Relaxed structures: amorphous SiO2/HfO2 with an oxide layer of 50% Li and 50% Mo

Each slab has the added oxide between SiO2 below and HfO2 above. Learned potentials melted, quenched and relaxed it. DFT then relaxed only its middle, for up to 12 steps.

A slab (Hf24Li4Mo4O110Si24), relaxed in r2SCAN:
166
Lattice="10.5 0 0 0 10.5 0 0 0 29" pbc="T T F"
O 7.251 0.693 5.183
O 0.292 7.362 5.213
O 4.544 0.043 5.266
O 1.915 9.595 5.338
O 9.718 9.804 5.298
O 3.735 7.748 5.407
O 0.119 4.393 5.631
O 5.562 2.706 5.656
Si 5.759 1.071 5.819
Si 0.486 8.895 5.783
Si 3.477 9.357 5.788
Si 8.717 0.44 5.914
O 9.642 1.796 5.913
O 4.323 5.068 5.913
Si 0.344 5.976 6.11
Si 3.5 6.407 6.37
Si 5.507 4.121 6.528
Si 10.071 3.192 6.625
O 1.92 6.02 6.587
O 6.832 5.11 6.66
O 9.479 6.137 7.039
O 5.866 0.78 7.416
O 8.721 3.647 7.39
O 0.529 8.757 7.417
O 3.595 9.379 7.417
O 8.28 10.356 7.386
Si 8.234 5.179 7.527
O 0.654 3.058 7.841
O 4.152 6.838 7.796
O 6.113 8.684 7.802
O 5.189 3.599 8.036
Si 6.819 10.139 8.069
Si 4.563 8.34 8.221
O 0.574 0.648 8.413
O 3.043 2.069 8.693
Si 1.401 2.014 8.802
Si 0.458 9.596 8.789
O 7.854 5.531 9.042
Si 4.19 3.142 9.227
O 9.627 8.875 9.524
O 7.045 0.008 9.609
O 3.354 4.38 9.838
O 4.411 8.612 9.788
O 1.595 9.412 9.919
O 1.081 2.482 10.305
O 5.168 2.638 10.444
Si 8.342 5.216 10.544
O 9.716 4.374 10.569
O 9.383 0.835 10.945
O 3.052 6.728 10.871
Si 7.863 0.243 10.956
Si 9.287 8.235 10.998
O 8.639 6.727 11.143
O 7.248 4.2 11.227
Si 2.988 5.182 11.202
Si 0.439 3.598 11.269
Si 4.037 7.989 11.27
Si 6.338 2.87 11.542
Si 1.464 9.328 11.541
O 8.079 9.227 11.592
O 7.075 1.432 11.732
O 1.519 4.697 11.699
O 0.179 8.331 11.838
O 2.946 8.993 12.035
O 5.292 7.699 12.135
O 1.056 0.241 12.261
Si 10.186 1.083 12.355
O 4.024 4.813 12.39
O 10.459 2.684 12.547
Li 6.9 8.064 12.676
O 5.787 3.102 13.076
O 3.173 2.512 13.335
O 9.182 0.538 13.536
Si 4.325 3.702 13.491
O 2.59 6.853 13.75
O 8.266 7.783 14.09
O 0.696 1.286 14.917
Mo 2.109 2.276 14.86
Li 6.682 3.656 14.896
O 7.811 5.16 14.864
O 4.483 4.125 15.045
Mo 2.934 7.747 15.14
O 4.519 8.657 15.206
Mo 8.516 0.772 15.272
O 1.767 3.904 15.4
Mo 8.257 6.719 15.44
O 6.981 10.358 15.354
O 8.06 2.404 15.475
O 1.649 8.861 15.486
O 3.183 1.621 16.066
O 9.857 6.753 16.287
Li 0.9 10.312 16.423
O 3.096 6.523 16.505
O 6.937 7.357 16.556
O 9.457 0.306 16.665
Hf 5.756 9.322 16.71
Hf 3.425 4.312 16.842
O 4.66 2.996 17.817
O 4.637 0.009 17.902
O 2.05 3.122 17.891
O 7.194 9.564 18.023
O 1.595 0.398 18.158
O 4.566 5.399 18.207
O 8.397 5.444 18.218
O 1.554 5.49 18.191
O 5.058 7.95 18.231
Hf 10.255 6.556 18.329
Hf 3.299 1.568 18.425
Li 10.453 1.411 18.548
O 1.186 8.01 18.605
Hf 3.13 6.899 18.699
Hf 6.969 7.007 18.736
O 8.88 7.871 19.027
O 10.175 3.063 19.487
O 6.824 3.105 19.6
Hf 5.066 4.037 19.686
Hf 1.491 4.084 19.701
Hf 1.547 9.653 19.715
Hf 8.476 4.123 19.766
Hf 5.047 9.514 19.759
Hf 8.21 9.684 19.757
O 3.284 2.989 20.037
O 3.263 8.426 19.977
O 10.123 0.008 20.056
O 3.261 0.382 20.175
O 3.074 5.624 20.246
O 6.597 5.601 20.156
O 10.253 5.576 20.164
O 6.665 8.286 20.248
O 6.609 0.353 20.259
O 1.422 4.416 21.857
O 4.922 4.414 21.855
O 8.419 4.417 21.858
O 1.423 9.667 21.854
O 4.92 9.663 21.855
O 8.419 9.666 21.852
O 1.422 1.693 22.049
O 4.921 1.69 22.05
O 8.42 1.692 22.049
O 1.42 6.942 22.048
O 4.921 6.939 22.049
O 8.42 6.941 22.049
Hf 3.17 0.576 22.341
Hf 6.67 0.576 22.34
Hf 10.171 0.579 22.336
Hf 3.169 5.825 22.338
Hf 6.67 5.825 22.34
Hf 10.17 5.827 22.341
Hf 1.422 3.162 23.441
Hf 4.922 3.161 23.438
Hf 8.421 3.161 23.44
Hf 1.422 8.412 23.436
Hf 4.921 8.409 23.439
Hf 8.421 8.412 23.436
O 3.171 4.453 23.811
O 6.668 4.452 23.812
O 10.171 4.455 23.813
O 3.17 9.702 23.812
O 6.671 9.703 23.811
O 10.17 9.705 23.806
O 3.171 2.012 23.867
O 6.671 2.012 23.866
O 10.171 2.013 23.864
O 3.17 7.261 23.863
O 6.671 7.262 23.865
O 10.171 7.264 23.864

A slab (Hf24Li4Mo4O110Si24), relaxed in r2SCAN:
166
Lattice="10.5 0 0 0 10.5 0 0 0 29" pbc="T T F"
O 6.674 5.241 5.187
O 9.338 4.465 5.327
O 5.724 2.921 5.431
O 8.583 6.984 5.416
O 5.652 0.36 5.56
O 3.814 4.537 5.642
O 0.932 2.723 5.703
O 0.122 8.522 5.658
O 7.84 9.416 5.654
Si 8.158 5.497 5.816
O 5.369 8.294 5.807
O 1.144 0.239 5.901
Si 5.435 4.437 5.885
O 3.397 1.702 5.994
O 3.029 6.829 6.023
Si 9.041 8.372 6.072
Si 5.002 1.686 6.177
Si 6.322 9.556 6.22
Si 0.051 3.935 6.281
Si 1.845 1.586 6.404
O 1.177 5.092 6.503
O 2.973 9.179 6.548
Si 1.333 9.261 6.505
Si 2.759 5.348 6.604
Si 4.019 7.942 6.638
O 5.596 4.886 7.447
O 8.157 5.403 7.444
O 5.412 1.902 7.722
O 9.838 3.473 7.676
O 8.956 8.503 7.694
O 6.14 9.698 7.838
O 1.737 1.59 8.023
O 4.577 7.365 8.075
O 0.969 8.95 8.062
O 3.217 5.222 8.187
Si 8.679 4.283 8.494
Si 4.744 5.787 8.501
Si 9.995 9.21 8.707
O 9.903 0.354 8.756
O 7.448 3.324 8.952
Si 6.238 2.273 9.069
Li 7.819 7.669 9.161
Si 0.794 1.18 9.281
Si 5.833 9.976 9.448
O 6.68 0.845 9.707
O 9.293 5.044 9.755
O 5.395 5.783 9.918
O 9.544 8.423 10.039
O 4.298 10.177 9.999
O 1.756 0.2 10.143
O 5.217 3.004 10.05
O 0.464 2.438 10.234
O 6.501 8.683 10.191
Si 3.139 0.293 11.01
O 7.347 4.935 11.34
O 3.501 1.822 11.439
Si 8.974 5.054 11.384
Si 5.835 5.502 11.462
Si 4.77 2.837 11.595
Si 9.539 8.115 11.686
O 9.671 6.489 11.772
Si 0.493 2.766 11.852
Si 6.438 8.463 11.893
O 9.673 3.735 12.035
O 4.724 4.436 12.056
O 5.841 6.953 12.139
O 8.051 8.444 12.223
O 0.153 9.128 12.229
O 1.764 3.648 12.372
O 2.621 10.118 12.433
O 5.609 9.597 12.546
O 0.496 1.306 12.602
O 5.827 2.148 12.571
O 2.159 6.587 12.633
Si 1.038 10.284 12.995
Mo 2.054 5.166 13.548
O 7.96 5.468 13.659
Li 4.353 9.768 13.85
O 8.024 0.872 14.175
Mo 6.429 1.592 14.294
O 0.456 5.08 14.361
O 9.754 7.584 14.435
O 0.945 10.023 14.572
O 3.216 5.272 14.818
Mo 8.21 6.693 14.81
O 6.842 7.735 14.86
O 5.473 0.324 15.04
Li 7.351 9.629 15.036
O 6.522 2.919 15.346
Li 9.458 0.873 15.516
O 3.28 2.543 15.479
Hf 0.214 8.593 15.891
O 8.91 9.602 16.142
O 9.41 2.682 16.181
Hf 10.353 4.341 16.18
O 8.688 5.742 16.311
O 1.662 7.247 16.28
O 1.607 4.213 17.084
Mo 3.081 2.509 17.164
Hf 2.978 6.101 17.342
O 1.666 1.427 17.356
O 4.45 7.327 17.63
O 4.337 1.361 17.719
O 4.029 4.245 17.765
O 10.051 8.047 17.77
O 7.396 7.71 17.908
O 9.756 0.751 18.041
Hf 8.585 2.501 18.09
O 9.759 4.445 18.093
O 7.189 1.104 18.19
Hf 8.43 9.579 18.217
O 7.213 4.061 18.351
Hf 8.249 5.977 18.482
O 1.712 6.203 18.966
O 1.64 9.658 19.168
Hf 5.488 0.669 19.346
Hf 0.79 0.954 19.305
Hf 5.606 7.804 19.254
Hf 0.771 4.376 19.445
Hf 5.422 4.44 19.359
O 6.792 9.533 19.418
O 1.848 2.746 19.476
Hf 0.651 8.002 19.45
O 6.749 6.095 19.723
O 9.711 2.631 19.817
O 4.388 9.55 19.817
O 4.841 2.583 19.908
O 4.303 6.061 19.879
O 9.703 6.212 19.872
O 9.606 9.431 19.887
O 0.371 0.847 21.491
O 5.619 0.839 21.487
O 5.613 4.342 21.482
O 0.364 4.356 21.488
O 5.621 7.837 21.489
O 0.372 7.861 21.498
O 3.09 0.845 21.683
O 8.34 0.846 21.687
O 3.084 4.345 21.674
O 8.336 4.351 21.681
O 3.091 7.848 21.686
O 8.342 7.85 21.694
Hf 4.2 2.596 21.963
Hf 9.45 2.6 21.968
Hf 4.204 6.094 21.965
Hf 9.454 6.1 21.977
Hf 4.206 9.596 21.97
Hf 9.459 9.6 21.982
Hf 1.617 0.849 23.076
Hf 6.866 0.843 23.075
Hf 1.616 4.349 23.071
Hf 6.862 4.344 23.07
Hf 6.867 7.843 23.078
Hf 1.622 7.85 23.081
O 0.316 2.608 23.442
O 5.565 2.595 23.44
O 5.569 6.088 23.443
O 5.57 9.592 23.448
O 2.76 2.599 23.493
O 8.007 2.597 23.493
O 0.323 6.104 23.451
O 2.766 6.095 23.492
O 8.012 6.093 23.502
O 0.322 9.608 23.462
O 2.765 9.601 23.498
O 8.012 9.597 23.504

A slab (Hf24Li4Mo4O110Si24), relaxed in r2SCAN:
166
Lattice="10.5 0 0 0 10.5 0 0 0 29" pbc="T T F"
O 9.456 5.36 5.179
O 6.75 5.894 5.2
O 4.896 7.964 5.175
O 4.37 0.25 5.475
O 0.571 7.324 5.475
O 1.628 4.806 5.561
O 4.18 5.397 5.633
O 2.514 9.02 5.576
Si 5.356 6.507 5.794
O 6.089 2.103 5.942
O 3.513 2.834 5.92
Si 0.357 5.767 5.914
Si 4.083 9.208 5.899
O 0.042 10.028 5.929
Si 8.049 5.33 6.006
Si 1.043 8.726 6.136
Si 3.06 4.377 6.234
Si 4.574 1.642 6.293
O 7.927 3.803 6.514
O 8.487 1.21 6.711
Si 7.349 2.369 6.922
Si 9.803 0.37 7.133
O 8.207 6.273 7.326
O 5.62 6.753 7.376
O 0.142 5.611 7.535
O 4.476 9.098 7.48
O 1.114 8.47 7.728
O 0.369 1.413 7.838
O 4.504 1.344 7.898
O 2.906 4.525 7.857
Si 4.758 7.742 8.314
O 9.441 9.755 8.262
Si 9.351 6.058 8.44
O 6.78 2.412 8.459
O 3.315 7.041 8.48
Si 0.017 8.71 8.886
Si 5.511 1.634 9.118
Si 2.864 5.606 9.057
O 9.573 7.449 9.19
Si 0.399 1.839 9.414
O 0.82 3.365 9.75
O 9.328 5.007 9.678
O 5.506 7.957 9.712
O 1.44 5.822 9.815
O 6.109 0.382 9.96
O 9.441 1.594 10.093
O 1.558 1.024 10.2
O 4.6 2.443 10.177
O 3.881 5.107 10.207
O 0.835 8.968 10.245
Si 0.31 4.77 10.324
O 3.353 8.293 11.036
Si 4.949 8.028 11.245
Si 6.414 0.169 11.549
Si 1.838 8.659 11.482
Si 9.085 1.597 11.704
Si 1.617 1.022 11.83
Si 4.415 2.379 11.776
Si 4.191 5.283 11.782
O 7.994 0.342 11.891
O 5.19 6.55 11.913
O 0.295 4.969 11.959
O 5.824 9.206 11.954
O 2.891 2.002 12.235
O 8.434 2.896 12.319
O 4.862 3.874 12.301
O 1.944 10.028 12.333
O 5.536 1.332 12.354
O 0.122 1.42 12.37
O 1.171 7.479 12.366
O 2.825 5.43 12.627
Si 1.316 5.953 12.862
Li 9.484 4.09 13.239
Li 6.916 3.417 13.322
O 3.874 7.961 13.665
O 0.832 5.782 14.386
O 8.056 4.532 14.598
O 3.776 -0.001 14.684
O 5.138 3.404 15.032
O 1.004 0.197 15.124
Mo 4.056 8.85 15.095
Li 4.269 1.694 15.223
O 1.188 3.125 15.19
O 5.875 6.055 15.403
O 8.575 7.008 15.529
O 5.818 8.837 15.601
O 3.21 5.169 15.912
Li 9.244 8.658 16.015
Mo 1.151 1.548 16.121
Mo 4.958 4.773 16.098
Mo 8.194 5.434 16.096
Hf 1.229 4.953 16.16
O 2.764 8.135 16.222
O 2.983 1.734 16.627
O 9.943 1.753 16.735
O 9.756 4.733 16.673
O 6.675 1.083 16.89
O 6.751 4.34 16.971
Hf 6.426 9.701 17.325
O 8.181 8.864 17.497
O 4.56 3.672 17.847
O 1.497 6.238 17.89
O 4.484 9.229 17.89
O 1.38 3.598 18.001
O 4.606 6.296 17.997
Hf 6.392 2.641 18.087
Hf 3.104 7.58 18.14
O 1.279 1 18.19
O 8.11 6.215 18.168
Hf 3.079 2.329 18.603
Hf 10.142 2.482 18.65
O 8.249 3.006 18.677
O 5.002 1.349 18.999
Hf 8.273 8.014 19.328
O 9.991 9.056 19.474
O 6.477 9.366 19.469
Hf 1.386 5.133 19.631
O 2.663 9.042 19.566
Hf 8.181 4.939 19.749
Hf 4.792 5.197 19.688
O 10.133 4.133 19.848
Hf 4.497 10.063 19.757
Hf 0.972 10.227 19.794
O 3.033 3.944 19.899
O 6.303 3.881 19.856
O 2.979 6.488 20.121
O 2.859 1.054 20.209
O 10.124 1.284 20.2
O 6.534 6.478 20.219
O 9.588 6.574 20.22
O 1.163 0.035 21.827
O 4.673 0.036 21.829
O 8.164 0.034 21.832
O 1.163 5.286 21.828
O 4.67 5.287 21.83
O 8.164 5.283 21.831
O 1.162 2.559 22.02
O 4.665 2.561 22.022
O 8.162 2.559 22.028
O 1.165 7.81 22.02
O 4.667 7.811 22.023
O 8.165 7.809 22.025
Hf 2.915 1.446 22.311
Hf 6.414 1.443 22.317
Hf 9.912 1.444 22.314
Hf 2.916 6.696 22.311
Hf 6.416 6.694 22.315
Hf 9.914 6.695 22.313
Hf 1.164 4.03 23.409
Hf 4.665 4.03 23.412
Hf 8.164 4.029 23.415
Hf 1.166 9.28 23.41
Hf 4.668 9.28 23.412
Hf 8.167 9.279 23.414
O 2.916 0.073 23.78
O 6.415 0.07 23.79
O 9.915 0.072 23.787
O 2.913 2.882 23.835
O 6.412 2.879 23.842
O 9.915 2.882 23.839
O 2.913 5.322 23.781
O 6.414 5.32 23.788
O 9.913 5.322 23.786
O 2.916 8.132 23.837
O 6.416 8.129 23.841
O 9.918 8.132 23.837

A slab (Hf24Li4Mo4O110Si24), relaxed in r2SCAN:
166
Lattice="10.5 0 0 0 10.5 0 0 0 29" pbc="T T F"
O 3.771 7.743 5.239
O 9.585 5.311 5.343
O 9.933 0.17 5.518
O 9.465 2.635 5.466
O 1.26 6.575 5.517
O 5.697 9.625 5.52
O 1.648 9.165 5.617
O 7.476 1.032 5.88
Si 2.315 7.725 5.936
O 9.752 8.157 5.896
O 6.062 6.858 6.011
Si 5.131 8.196 6.027
Si 10.224 6.617 6.081
Si 9.016 1.282 6.234
O 4.958 1.707 6.217
Si 0.182 9.459 6.233
Si 6.038 0.501 6.343
Si 9.757 3.975 6.271
O 5.662 4.224 6.585
O 0.708 3.971 6.988
Si 4.71 3.021 7.155
O 3.136 3.356 7.183
Si 5.891 5.716 7.185
O 8.655 4.036 7.46
O 2.402 7.455 7.546
O 4.741 8.423 7.597
O 9.818 6.382 7.653
O 0.458 9.829 7.809
O 6.136 0.165 7.903
O 9.345 1.273 7.855
Si 1.774 3.389 8.053
O 4.539 5.926 8.076
O 7.151 5.95 8.174
Si 8.667 5.42 8.294
Si 3.788 7.325 8.353
O 1.317 1.88 8.484
Si 0.189 0.711 8.643
O 5.104 2.772 8.699
O 1.917 4.349 9.33
Si 6.362 10.267 9.435
O 7.557 9.207 9.681
O 9.122 5.305 9.826
O 3.55 7.577 9.92
O 5.114 9.553 10.148
O 10.422 0.463 10.212
O 6.528 1.179 10.225
Si 5.272 2.206 10.179
O 3.908 1.434 10.599
Si 1.974 5.011 10.799
O 9.422 7.828 10.768
O 0.939 6.268 10.861
Si 9.801 6.254 10.959
Si 4.1 8.657 10.986
Si 8.162 8.758 11.126
O 5.487 3.427 11.169
O 3.53 5.291 11.185
O 2.822 9.625 11.386
Si 9.946 0.431 11.769
Si 3.27 0.649 11.855
O 1.37 4.026 11.92
O 8.51 10.155 11.86
Si 4.647 4.471 12.072
O 7.237 7.99 12.233
O 2.045 1.588 12.327
O 9.145 5.749 12.321
O 4.737 8.091 12.354
O 9.797 1.768 12.645
O 5.82 5.318 12.722
Li 1.505 8.638 12.716
O 0.399 10.074 12.779
Si 2.15 3.102 12.972
O 4.213 0.43 13.113
O 3.682 3.637 13.119
Si 6.02 8.333 13.387
Hf 7.594 5.784 13.522
Li 7.719 0.288 14.094
O 6.118 9.746 14.146
Hf 0.393 1.067 14.225
O 1.36 2.881 14.34
O 1.002 7.848 14.359
O 7.851 4.023 14.474
O 6.424 7.181 14.451
O 3.757 8.607 14.759
O 2.237 0.26 14.939
O 9.006 6.683 14.919
Mo 3.965 10.264 14.949
O 4.636 1.98 15.109
O 9.308 0.695 15.325
Mo 0.046 7.268 15.653
Li 1.163 3.859 15.854
O 0.92 5.688 15.957
O 3.054 4.338 16.099
Mo 4.485 3.295 16.219
O 9.9 3.375 16.158
Mo 8.247 3.764 16.227
O 5.88 4.296 16.186
Li 7.316 7.222 16.17
O 9.861 8.849 16.326
O 4.325 10.402 16.767
O 8.069 5.382 16.973
O 7.52 2.334 17.057
Hf 9.459 0.044 17.294
O 3.702 7.206 17.365
Hf 2.275 5.771 17.622
O 0.89 7.364 17.619
O 0.506 1.191 17.652
O 4.311 2.358 17.809
O 7.574 7.573 17.973
O 7.702 0.146 18.327
O 1.405 4.081 18.383
O 3.947 5.102 18.747
Hf 4.155 0.236 18.757
O 8.928 3.821 18.878
Hf 7.844 5.627 19.017
O 2.733 9.331 19.141
O 9.713 9.271 19.052
Hf 7.678 2.248 19.175
Hf 0.718 2.467 19.165
Hf 4.284 7.47 19.16
O 5.462 9.236 19.182
O 6.415 3.973 19.33
Hf 0.96 8.334 19.329
Hf 7.601 8.854 19.344
Hf 4.543 3.462 19.507
O 2.588 1.61 19.711
O 2.342 6.766 19.747
O 5.708 1.454 19.758
O 9.45 1.484 19.83
O 6.081 6.641 19.818
O 9.33 6.625 19.837
O 0.688 2.705 21.403
O 4.193 2.704 21.396
O 7.692 2.705 21.399
O 0.693 7.956 21.413
O 4.194 7.957 21.413
O 7.696 7.959 21.414
O 0.692 0.178 21.6
O 4.192 0.177 21.599
O 7.692 0.178 21.607
O 0.694 5.43 21.601
O 4.194 5.43 21.596
O 7.693 5.433 21.601
Hf 2.442 1.294 21.883
Hf 5.942 1.293 21.885
Hf 9.441 1.296 21.889
Hf 2.444 6.547 21.894
Hf 5.943 6.548 21.893
Hf 9.444 6.548 21.895
Hf 0.692 3.959 22.987
Hf 4.192 3.957 22.981
Hf 7.691 3.957 22.985
Hf 0.692 9.212 22.995
Hf 4.192 9.211 22.996
Hf 7.692 9.21 23
O 2.443 2.666 23.352
O 5.941 2.663 23.354
O 9.439 2.665 23.36
O 2.444 5.106 23.414
O 5.94 5.105 23.414
O 9.442 5.106 23.415
O 2.442 7.918 23.367
O 5.944 7.915 23.369
O 9.445 7.918 23.37
O 2.442 10.361 23.417
O 5.939 10.359 23.421
O 9.443 10.361 23.421

A slab (Hf24Li4Mo4O110Si24), relaxed in r2SCAN:
166
Lattice="10.5 0 0 0 10.5 0 0 0 29" pbc="T T F"
O 0.125 0.099 5.171
O 0.422 7.996 5.229
O 2.744 9.601 5.378
O 8.546 9.056 5.475
O 8.246 1.367 5.596
Si 1.164 9.407 5.637
O 8.871 6.288 5.738
O 7.656 3.997 5.78
Si 9.131 0.048 5.878
Si 9.46 7.758 5.959
O 4.395 0.877 6.328
O 6.388 6.367 6.315
O 4.925 8.612 6.393
Si 7.702 5.45 6.514
Si 7.792 2.586 6.585
Si 3.871 9.848 6.563
O 3.899 6.18 7.035
O 3.931 3.467 7.139
Si 5.206 7.167 7.076
O 6.352 2.299 7.239
O 1.158 9.436 7.248
Si 4.771 2.083 7.371
O 9.299 10.493 7.507
O 9.624 7.905 7.594
O 8.867 2.793 7.796
Si 3.706 4.853 7.971
O 7.91 5.144 8.12
Si 10.282 9.322 8.055
O 3.472 9.816 8.151
O 5.641 7.363 8.641
O 2.251 5.004 8.67
O 4.45 1.598 8.884
Si 8.786 3.986 8.907
O 10.326 4.236 9.296
O 4.721 5.025 9.251
Si 3.869 0.194 9.388
O 10.482 9.45 9.637
Si 1.2 4.861 9.877
Si 5.394 6.372 9.917
O 2.434 0.334 10.092
O 7.974 3.669 10.326
O 4.962 9.939 10.278
O 0.735 6.287 10.517
O 6.666 5.87 10.784
O 4.462 7.324 10.902
O 1.843 3.954 11.063
Si 10.067 9.678 11.195
O 8.819 0.099 11.443
Li 8.454 1.886 11.386
Si 4.721 8.872 11.495
Si 2.384 0.234 11.689
Si 7.633 4.683 11.678
Si 10.21 6.62 11.723
O 8.927 5.677 11.809
O 9.819 8.165 11.787
O 2.886 1.726 12.055
O 0.888 10.222 12.073
O 3.381 9.56 12.224
Si 2.675 3.299 12.288
O 5.974 8.8 12.416
O 4.116 3.97 12.527
Li 6.362 7.003 12.507
Li 7.56 9.691 12.585
O 8.421 3.31 12.742
O 6.513 4.82 12.946
O 0.56 6.217 13.092
O 1.834 3.419 13.682
Si 5.052 4.662 13.666
O 7.672 7.558 13.842
O 2.288 7.898 14.046
O 4.461 6.1 14.077
O 7.665 0.17 14.244
O 2.103 0.76 14.227
O 10.256 1.973 14.169
Si 9.041 3.055 14.209
Si 1.316 2.17 14.614
Mo 1.681 9.492 14.629
O 9.746 4.414 14.852
Mo 0.294 5.893 14.852
O 0.031 9.469 14.929
O 5.126 3.764 15.053
O 8.063 2.539 15.419
O 5.4 8.154 15.41
O 9.779 7.066 15.471
Mo 7.132 7.65 15.455
Hf 3.647 7.197 15.589
Mo 7.633 0.751 15.859
O 1.745 5.957 15.899
O 1.605 2.445 16.125
O 7.383 6.035 16.084
O 2.544 9.229 16.168
O 7.857 9.162 16.245
O 6.006 0.831 16.307
Si 4.873 4.157 16.615
O 4.074 5.568 16.701
O 3.954 3.259 17.625
O 6.166 4.236 17.602
O 8.425 0.55 17.732
O 3.577 7.678 17.825
O 0.894 0.442 17.881
O 8.875 4.19 18.049
O 6.344 7.522 17.964
O 1.068 7.605 18.008
O 3.466 0.521 18.077
Hf 2.126 2.172 18.055
O 1.333 4.122 18.114
O 8.818 7.482 18.118
Hf 7.588 5.734 18.306
Hf 2.162 5.914 18.266
Hf 7.615 9.129 18.335
Hf 2.172 9.358 18.366
Li 7.716 2.553 18.5
O 6.035 2.196 19.427
Hf 4.896 7.511 19.403
O 5.965 9.512 19.4
Hf 10.05 0.634 19.466
Hf 4.975 3.876 19.488
Hf 10.196 4.03 19.514
Hf 4.782 0.65 19.563
O 0.804 2.234 19.632
Hf 10.206 7.551 19.575
O 6.047 5.685 19.693
O 0.805 5.849 19.795
O 3.537 5.773 19.763
O 0.745 9.358 19.826
O 8.85 2.275 19.99
O 3.489 2.381 19.966
O 8.774 5.816 20.025
O 3.497 9.203 19.965
O 8.745 9.359 19.955
O 4.663 0.547 21.615
O 9.916 0.548 21.627
O 4.663 4.054 21.62
O 9.915 4.051 21.628
O 4.663 7.547 21.617
O 9.916 7.545 21.627
O 2.136 0.547 21.813
O 7.388 0.548 21.817
O 7.389 4.049 21.817
O 2.134 4.051 21.808
O 2.133 7.544 21.814
O 7.387 7.549 21.82
Hf 3.253 2.3 22.095
Hf 8.506 2.298 22.108
Hf 3.254 5.798 22.1
Hf 8.505 5.8 22.111
Hf 3.251 9.296 22.097
Hf 8.503 9.299 22.109
Hf 0.671 0.546 23.208
Hf 5.914 0.547 23.202
Hf 0.671 4.047 23.209
Hf 5.917 4.048 23.205
Hf 0.669 7.545 23.212
Hf 5.913 7.548 23.206
O 1.818 2.3 23.625
O 4.621 2.299 23.569
O 7.062 2.298 23.629
O 9.875 2.298 23.582
O 1.818 5.793 23.631
O 4.619 5.807 23.578
O 7.061 5.797 23.633
O 9.873 5.804 23.588
O 1.819 9.295 23.63
O 4.62 9.3 23.57
O 7.062 9.299 23.633
O 9.876 9.3 23.581
